Computed properties of Na5Cd2As3 (I4/mmm)

This crystal was derived from Cs5Cd2As3 (I4/mmm; itself a randomly generated crystal) by replacing Cs by Na.

We optimised the atoms and lattice with plane-wave r2SCAN in VASP, keeping the symmetry. We then ran the hybrid HSE06 (VASP) on the result. For comparison we relaxed it with PBEsol (VASP) and the machine-learned potential PET-OMat-S.

Computing times, on virtual CPUs of a shared AMD EPYC server
Method | k-points | One run
r2SCAN (VASP) | 7×7×7 | 4.6 min on 2 CPUs
PBEsol (VASP) | 7×7×7 | 3.6 min on 1 CPU
MS2 (VASP) | 7×7×7 | 11 min on 1 CPU
HSE06 (VASP) | 4×4×4 | 9 min on 16 CPUs
PET-OMat-S | n/a | under 1 s on 1 CPU
One run is the wall time to compute the 10-atom cell from scratch, at fixed geometry with those k-points, plus any analysis of its bands, orbitals and charges, which differs between methods.

The density of states is a broadened average over interpolated bands, and can be 20% or more from the value at the Fermi level itself.

data_Na5Cd2As3
_symmetry_space_group_name_H-M 'I4/mmm'
_symmetry_Int_Tables_number 139
_cell_length_a 4.677
_cell_length_b 4.677
_cell_length_c 21.352
_cell_angle_alpha 90
_cell_angle_beta 90
_cell_angle_gamma 90
loop_
_atom_site_label
_atom_site_fract_x
_atom_site_fract_y
_atom_site_fract_z
As1 0 0 0
As2 0 0 0.3226
Cd1 0 0.5 0.25
Na1 0 0 0.5
Na2 0 0.5 0.0927

At 0 K, PET-OMat-S finds no imaginary vibration in a supercell of 40 atoms.

Property | Method and value
Band gap (eV) | r2SCAN gives 0.44, HSE06 gives 0.59, PBEsol gives 0.00
Formation energy (eV/atom) | r2SCAN gives −0.472, PBEsol gives −0.314, PET-OMat-S gives −0.339
Volume per atom (Å³) | r2SCAN gives 23.36, PBEsol gives 23.30, PET-OMat-S gives 24.41
Bulk modulus (GPa) | PET-OMat-S gives 30
Density of states at E_F (states/eV per atom) | PBEsol gives 0.07

In r2SCAN the gap is indirect; the valence edge is mainly As p; the conduction edge is mainly As s and Na s.